Relaxed structures: P63/mmc InGaO3(11-20) on Pnma CaZrO3(010)

1 cell of InGaO3(11-20) on 2 of CaZrO3(010), with [1-100] along [001]; the film is strained by −3.1% and −4.1% in the plane and +4.2% along its normal. The learned potential PET-MAD placed the film on the substrate, for up to three pairs of terminations. DFT then relaxed up to 6 Å on each side of the interface, with the rest of the substrate held and the rest of the film rigid, and the same atoms of each slab alone.

The interface (20 Ca, 22 Ga, 22 In, 126 O and 20 Zr atoms), relaxed in r2SCAN+rVV10:
210
Lattice="5.572 0 0 0 11.5311 0 0 0 51.2" pbc="T T F"
O 3.847 1.101 6.788
O 4.512 3.982 6.786
O 3.847 6.866 6.788
O 4.512 9.748 6.786
Zr 5.446 0.007 7.212
Zr 2.91 2.891 7.212
Zr 5.446 5.772 7.212
Zr 2.91 8.656 7.212
O 1.19 1.575 7.567
O 1.596 4.459 7.567
O 1.19 7.341 7.567
O 1.596 10.224 7.567
Ca 2.647 0.253 9.007
Ca 0.138 3.136 9.008
Ca 2.647 6.018 9.007
Ca 0.138 8.901 9.008
O 3.409 2.646 9.124
O 4.949 5.529 9.124
O 3.409 8.411 9.124
O 4.949 11.294 9.124
O 1.104 1.714 10.647
O 1.682 4.597 10.647
O 1.104 7.48 10.647
O 1.682 10.362 10.647
Zr 2.782 2.864 11.131
Zr 0.004 5.747 11.132
Zr 2.782 8.63 11.131
Zr 0.004 11.513 11.132
O 3.882 1.151 11.575
O 4.475 4.034 11.575
O 3.882 6.916 11.575
O 4.475 9.799 11.575
O 0.597 0.239 13.121
Ca 5.497 2.581 13.121
O 2.189 3.122 13.121
Ca 2.861 5.464 13.121
O 0.597 6.004 13.121
Ca 5.497 8.346 13.121
O 2.189 8.887 13.121
Ca 2.861 11.229 13.121
O 3.882 1.151 14.666
O 4.475 4.034 14.666
O 3.882 6.916 14.666
O 4.475 9.799 14.666
Zr 0 0 15.12
Zr 2.786 2.883 15.12
Zr 0 5.766 15.12
Zr 2.786 8.648 15.12
O 1.096 1.732 15.575
O 1.69 4.615 15.575
O 1.096 7.497 15.575
O 1.69 10.38 15.575
Ca 2.711 0.302 17.12
O 3.383 2.644 17.12
Ca 0.075 3.185 17.12
O 4.975 5.527 17.12
Ca 2.711 6.067 17.12
O 3.383 8.409 17.12
Ca 0.075 8.95 17.12
O 4.975 11.292 17.12
O 1.096 1.732 18.665
O 1.69 4.615 18.665
O 1.096 7.497 18.665
O 1.69 10.38 18.665
Zr 0 0 19.12
Zr 2.786 2.883 19.12
Zr 0 5.766 19.12
Zr 2.786 8.648 19.12
O 3.882 1.151 19.574
O 4.475 4.034 19.574
O 3.882 6.916 19.574
O 4.475 9.799 19.574
O 0.591 0.24 21.101
O 2.19 3.126 21.112
Ca 2.86 5.459 21.117
O 0.583 5.998 21.134
Ca 5.483 8.329 21.13
O 2.158 8.893 21.09
Ca 2.861 11.268 21.124
Ca 5.501 2.573 21.152
O 3.909 1.122 22.733
O 4.432 4.051 22.652
O 3.849 6.93 22.743
O 4.557 9.757 22.779
Zr 2.758 2.863 23.122
Zr 5.553 5.729 23.146
Zr 2.734 8.708 23.064
Zr 0.118 11.518 23.127
O 1.905 10.573 23.319
O 1.01 1.829 23.433
O 1.062 7.51 23.545
O 1.683 4.617 23.616
Ca 3.098 0.205 24.941
Ca 2.716 6.2 24.889
O 3.316 2.514 25.089
Ca 5.557 3.099 25.129
O 4.967 5.56 25.129
O 3.05 8.646 25.08
Ca 5.392 8.745 25.129
O 5.391 11.269 25.219
O 1.015 1.783 26.798
O 2.619 5.345 26.99
O 4.506 7.506 26.987
O 0.755 9.471 27.043
Ga 0.808 11.396 26.956
In 2.782 3.005 27.092
Ga 4.573 5.627 27.068
O 2.76 11.138 27.071
O 4.784 3.77 27.176
In 2.781 8.849 27.159
O 0.037 0.075 28.7
O 3.574 1.757 28.666
In 0.01 2.525 28.708
Ga 1.813 5.61 28.732
O 1.974 7.516 28.665
In 5.548 8.293 28.723
Ga 3.683 11.408 28.746
O 1.771 3.717 28.843
O 5.495 5.821 28.774
O 3.803 9.526 28.879
O 4.665 3.709 30.416
O 0.876 9.485 30.393
O 0.887 1.722 30.515
In 2.771 2.732 30.479
O 2.679 5.635 30.464
Ga 4.591 5.594 30.48
O 4.64 7.495 30.532
In 2.77 8.492 30.483
Ga 0.936 11.366 30.462
O 2.844 11.416 30.478
O 3.667 1.758 32.194
In 5.554 2.74 32.194
O 1.867 3.722 32.193
Ga 1.807 5.622 32.193
O 5.471 5.623 32.193
O 1.866 7.523 32.194
In 5.552 8.505 32.194
O 3.667 9.487 32.193
O 0.062 11.388 32.194
Ga 3.726 11.388 32.195
O 0.881 1.758 33.925
In 2.768 2.74 33.924
O 4.653 3.722 33.923
O 2.686 5.623 33.923
Ga 4.593 5.622 33.924
O 4.652 7.523 33.925
In 2.766 8.505 33.924
O 0.881 9.487 33.923
Ga 0.94 11.388 33.925
O 2.848 11.388 33.925
O 3.667 1.758 35.655
In 5.554 2.74 35.655
O 1.867 3.722 35.654
Ga 1.807 5.622 35.654
O 5.471 5.623 35.654
O 1.866 7.523 35.655
In 5.552 8.505 35.655
O 3.667 9.487 35.654
O 0.062 11.388 35.655
Ga 3.726 11.388 35.656
O 0.881 1.758 37.386
In 2.768 2.74 37.385
O 4.653 3.722 37.384
O 2.686 5.623 37.384
Ga 4.593 5.622 37.385
O 4.652 7.523 37.386
In 2.766 8.505 37.385
O 0.881 9.487 37.384
Ga 0.94 11.388 37.386
O 2.848 11.388 37.386
O 3.667 1.758 39.116
In 5.554 2.74 39.116
O 1.867 3.722 39.115
Ga 1.807 5.622 39.115
O 5.471 5.623 39.115
O 1.866 7.523 39.116
In 5.552 8.505 39.116
O 3.667 9.487 39.115
O 0.062 11.388 39.116
Ga 3.726 11.388 39.117
In 2.778 2.8 40.833
O 4.675 3.742 40.799
Ga 4.551 5.637 40.806
In 2.756 8.565 40.833
O 0.86 9.507 40.8
Ga 0.983 11.403 40.807
O 0.92 1.762 40.899
O 2.638 5.548 40.859
O 4.615 7.526 40.9
O 2.896 11.314 40.859
O 3.831 1.764 42.404
O 1.706 7.529 42.405
O 5.385 5.453 42.552
Ga 1.703 5.623 42.561
O 0.15 11.219 42.553
Ga 3.833 11.388 42.56
In 5.567 2.875 42.682
O 1.91 3.711 42.676
In 5.54 8.639 42.681
O 3.625 9.476 42.674
Ga 4.294 5.588 44.108
Ga 1.243 11.354 44.108
In 2.825 2.406 44.203
In 2.712 8.171 44.203
O 3.068 0.173 44.26
O 2.468 5.937 44.261
O 0.875 1.647 44.381
O 4.402 3.756 44.422
O 4.663 7.413 44.378
O 1.135 9.522 44.423

The strained slab of P63/mmc InGaO3(11-20) alone (22 Ga, 22 In and 66 O atoms), relaxed in r2SCAN+rVV10:
110
Lattice="5.572 0 0 0 11.5311 0 0 0 30.72" pbc="T T F"
O 0.873 1.642 6.645
O 4.403 3.751 6.588
O 4.665 7.408 6.646
O 1.134 9.516 6.588
O 3.06 0.166 6.755
In 2.827 2.4 6.82
O 2.476 5.931 6.755
In 2.711 8.166 6.82
Ga 4.299 5.583 6.9
Ga 1.238 11.348 6.901
In 5.568 2.871 8.336
O 1.919 3.706 8.336
In 5.541 8.637 8.336
O 3.618 9.472 8.337
Ga 1.706 5.616 8.448
Ga 3.831 11.381 8.449
O 5.389 5.441 8.456
O 0.147 11.207 8.456
O 3.827 1.755 8.611
O 1.71 7.52 8.611
O 0.917 1.75 10.111
O 4.62 7.516 10.11
In 2.779 2.794 10.183
O 4.679 3.739 10.214
O 2.64 5.541 10.153
Ga 4.554 5.631 10.202
In 2.758 8.56 10.183
O 0.858 9.504 10.214
O 2.897 11.306 10.154
Ga 0.982 11.396 10.203
O 3.668 1.751 11.899
In 5.555 2.733 11.899
O 1.868 3.716 11.898
Ga 1.809 5.616 11.898
O 5.473 5.617 11.898
O 1.868 7.517 11.899
In 5.553 8.499 11.899
O 3.668 9.481 11.898
O 0.064 11.382 11.899
Ga 3.728 11.382 11.899
O 0.882 1.751 13.63
In 2.769 2.733 13.629
O 4.654 3.716 13.628
O 2.687 5.617 13.628
Ga 4.595 5.616 13.629
O 4.654 7.517 13.63
In 2.767 8.499 13.629
O 0.882 9.481 13.629
Ga 0.942 11.382 13.63
O 2.85 11.382 13.63
O 3.668 1.751 15.36
In 5.555 2.733 15.36
O 1.868 3.716 15.359
Ga 1.809 5.616 15.359
O 5.473 5.617 15.359
O 1.868 7.517 15.36
In 5.553 8.499 15.36
O 3.668 9.481 15.359
O 0.064 11.382 15.36
Ga 3.728 11.382 15.36
O 0.882 1.751 17.09
In 2.769 2.733 17.09
O 4.654 3.716 17.089
O 2.687 5.617 17.089
Ga 4.595 5.616 17.09
O 4.654 7.517 17.091
In 2.767 8.499 17.09
O 0.882 9.481 17.089
Ga 0.942 11.382 17.091
O 2.85 11.382 17.091
O 3.668 1.751 18.821
In 5.555 2.733 18.821
O 1.868 3.716 18.82
Ga 1.809 5.616 18.82
O 5.473 5.617 18.82
O 1.868 7.517 18.821
In 5.553 8.499 18.821
O 3.668 9.481 18.82
O 0.064 11.382 18.821
Ga 3.728 11.382 18.821
In 2.78 2.794 20.538
O 4.677 3.736 20.504
Ga 4.553 5.631 20.511
In 2.757 8.559 20.538
O 0.861 9.501 20.505
Ga 0.984 11.397 20.512
O 0.921 1.756 20.604
O 2.639 5.541 20.564
O 4.616 7.52 20.605
O 2.898 11.308 20.564
O 3.832 1.757 22.109
O 1.707 7.523 22.11
O 5.386 5.447 22.257
Ga 1.704 5.617 22.266
O 0.152 11.213 22.258
Ga 3.834 11.382 22.265
In 5.568 2.869 22.387
O 1.912 3.704 22.381
In 5.542 8.633 22.386
O 3.626 9.469 22.379
Ga 4.296 5.582 23.813
Ga 1.244 11.348 23.813
In 2.826 2.399 23.908
In 2.713 8.165 23.908
O 3.07 0.167 23.965
O 2.47 5.931 23.966
O 0.876 1.641 24.086
O 4.404 3.75 24.127
O 4.664 7.407 24.083
O 1.136 9.516 24.128

The interface (20 Ca, 22 Ga, 22 In, 126 O and 20 Zr atoms), relaxed in r2SCAN+rVV10:
210
Lattice="5.572 0 0 0 11.5311 0 0 0 50.4" pbc="T T F"
O 3.321 2.58 6.529
O 5.037 5.459 6.529
O 3.321 8.345 6.529
O 5.037 11.225 6.529
Ca 2.929 0.346 6.708
Ca 5.432 3.229 6.709
Ca 2.929 6.112 6.708
Ca 5.432 8.995 6.709
O 1.045 1.763 8.049
O 1.741 4.645 8.047
O 1.045 7.529 8.049
O 1.741 10.41 8.047
Zr 0.021 0.01 8.464
Zr 2.767 2.892 8.464
Zr 0.021 5.776 8.464
Zr 2.767 8.657 8.464
O 3.823 1.065 8.888
O 4.538 3.946 8.885
O 3.823 6.83 8.888
O 4.538 9.712 8.885
O 0.596 0.247 10.507
Ca 5.514 2.579 10.512
O 2.19 3.131 10.507
Ca 2.843 5.461 10.513
O 0.596 6.013 10.507
Ca 5.514 8.345 10.512
O 2.19 8.896 10.507
Ca 2.843 11.227 10.513
O 3.882 1.151 12.037
O 4.475 4.034 12.037
O 3.882 6.916 12.037
O 4.475 9.799 12.037
Zr 0 0 12.491
Zr 2.786 2.883 12.491
Zr 0 5.766 12.491
Zr 2.786 8.648 12.491
O 1.096 1.732 12.945
O 1.69 4.615 12.945
O 1.096 7.497 12.945
O 1.69 10.38 12.945
Ca 2.711 0.302 14.491
O 3.383 2.644 14.491
Ca 0.075 3.185 14.491
O 4.975 5.527 14.491
Ca 2.711 6.067 14.491
O 3.383 8.409 14.491
Ca 0.075 8.95 14.491
O 4.975 11.292 14.491
O 1.096 1.732 16.036
O 1.69 4.615 16.036
O 1.096 7.497 16.036
O 1.69 10.38 16.036
Zr 0 0 16.49
Zr 2.786 2.883 16.49
Zr 0 5.766 16.49
Zr 2.786 8.648 16.49
O 3.882 1.151 16.944
O 4.475 4.034 16.944
O 3.882 6.916 16.944
O 4.475 9.799 16.944
O 0.597 0.239 18.49
Ca 5.497 2.581 18.49
O 2.189 3.122 18.49
Ca 2.861 5.464 18.49
O 0.597 6.004 18.49
Ca 5.497 8.346 18.49
O 2.189 8.887 18.49
Ca 2.861 11.229 18.49
O 3.894 1.177 19.979
O 4.442 9.802 20.012
O 4.491 4.024 20.051
O 3.883 6.916 20.068
Zr 2.796 2.872 20.506
Zr 0.034 5.758 20.455
Zr 2.771 8.653 20.514
Zr 5.54 11.525 20.453
O 1.103 1.702 20.909
O 1.722 4.62 20.92
O 1.632 10.362 20.938
O 1.097 7.491 20.98
O 5.03 5.514 22.44
O 4.829 11.34 22.445
Ca 2.558 0.312 22.515
O 3.34 2.603 22.542
Ca 0.086 3.135 22.457
Ca 2.791 6.064 22.48
O 3.33 8.438 22.555
Ca 0.081 8.981 22.551
O 1.1 1.585 23.913
O 1.547 10.304 23.916
O 1.686 4.513 23.972
O 1.103 7.494 24.213
Zr 0.063 5.776 24.332
Zr 5.384 0.123 24.362
Zr 2.821 2.963 24.585
O 4.821 3.633 24.564
O 3.702 6.492 24.612
Zr 2.8 8.732 24.569
O 4.645 9.665 24.693
O 3.505 0.854 25.062
Ga 2.127 0.328 26.378
O 1.759 2.281 26.402
O 2.093 9.874 26.372
O 0.197 0.084 26.514
In 5.522 3.41 26.53
O 3.367 4.227 26.476
O 0.058 5.755 26.51
Ga 3.689 6.09 26.508
In 0.017 9.191 26.505
O 3.758 7.975 26.561
Ga 4.719 0.323 28.145
O 4.695 2.212 28.07
O 0.857 7.961 28.065
O 2.788 0.373 28.162
In 2.751 3.13 28.183
Ga 0.952 6.061 28.204
In 2.799 8.912 28.194
O 0.902 4.172 28.329
O 2.838 6.136 28.25
O 4.67 9.975 28.276
Ga 1.86 0.292 29.888
O 5.516 0.409 29.909
O 1.932 2.176 29.928
In 0.002 3.1 29.924
O 3.72 4.161 29.895
Ga 3.752 6.055 29.926
O 0.086 6.169 29.925
O 3.672 7.964 29.943
In 0.007 8.883 29.907
O 1.868 9.94 29.876
O 2.718 0.307 31.637
Ga 4.625 0.306 31.637
O 4.684 2.207 31.639
In 2.798 3.188 31.638
O 0.913 4.171 31.637
Ga 0.972 6.072 31.639
O 2.881 6.072 31.638
O 0.913 7.972 31.638
In 2.8 8.954 31.638
O 4.685 9.937 31.637
Ga 1.839 0.306 33.368
O 5.504 0.307 33.367
O 1.898 2.207 33.369
In 0.012 3.188 33.368
O 3.699 4.171 33.367
O 0.094 6.072 33.369
Ga 3.759 6.072 33.369
O 3.699 7.972 33.369
In 0.014 8.954 33.368
O 1.899 9.937 33.367
O 2.718 0.307 35.098
Ga 4.625 0.306 35.098
O 4.684 2.207 35.099
In 2.798 3.188 35.099
O 0.913 4.171 35.098
Ga 0.972 6.072 35.099
O 2.881 6.072 35.099
O 0.913 7.972 35.099
In 2.8 8.954 35.099
O 4.685 9.937 35.098
Ga 1.839 0.306 36.829
O 5.504 0.307 36.828
O 1.898 2.207 36.83
In 0.012 3.188 36.829
O 3.699 4.171 36.828
O 0.094 6.072 36.83
Ga 3.759 6.072 36.83
O 3.699 7.972 36.83
In 0.014 8.954 36.829
O 1.899 9.937 36.828
O 2.718 0.307 38.559
Ga 4.625 0.306 38.559
O 4.684 2.207 38.56
In 2.798 3.188 38.56
O 0.913 4.171 38.559
Ga 0.972 6.072 38.56
O 2.881 6.072 38.56
O 0.913 7.972 38.56
In 2.8 8.954 38.56
O 4.685 9.937 38.559
O 3.678 4.191 40.244
O 1.921 9.957 40.243
O 5.456 0.231 40.303
Ga 1.798 0.321 40.25
O 1.861 2.21 40.344
In 0.002 3.248 40.277
O 0.142 5.998 40.303
Ga 3.801 6.087 40.251
O 3.738 7.977 40.343
In 0.025 9.015 40.277
O 4.524 2.213 41.849
O 1.077 7.978 41.848
O 2.631 0.136 41.996
Ga 4.521 0.306 42.005
O 2.968 5.903 41.997
Ga 1.079 6.071 42.004
In 2.787 3.323 42.125
O 0.871 4.159 42.118
In 2.813 9.089 42.126
O 4.728 9.925 42.12
Ga 1.541 0.272 43.552
In 5.53 2.855 43.647
Ga 4.061 6.038 43.552
In 0.071 8.62 43.647
O 5.286 0.621 43.705
O 0.314 6.388 43.704
O 1.909 2.097 43.822
O 3.693 7.862 43.825
O 3.953 4.206 43.867
O 1.648 9.971 43.866
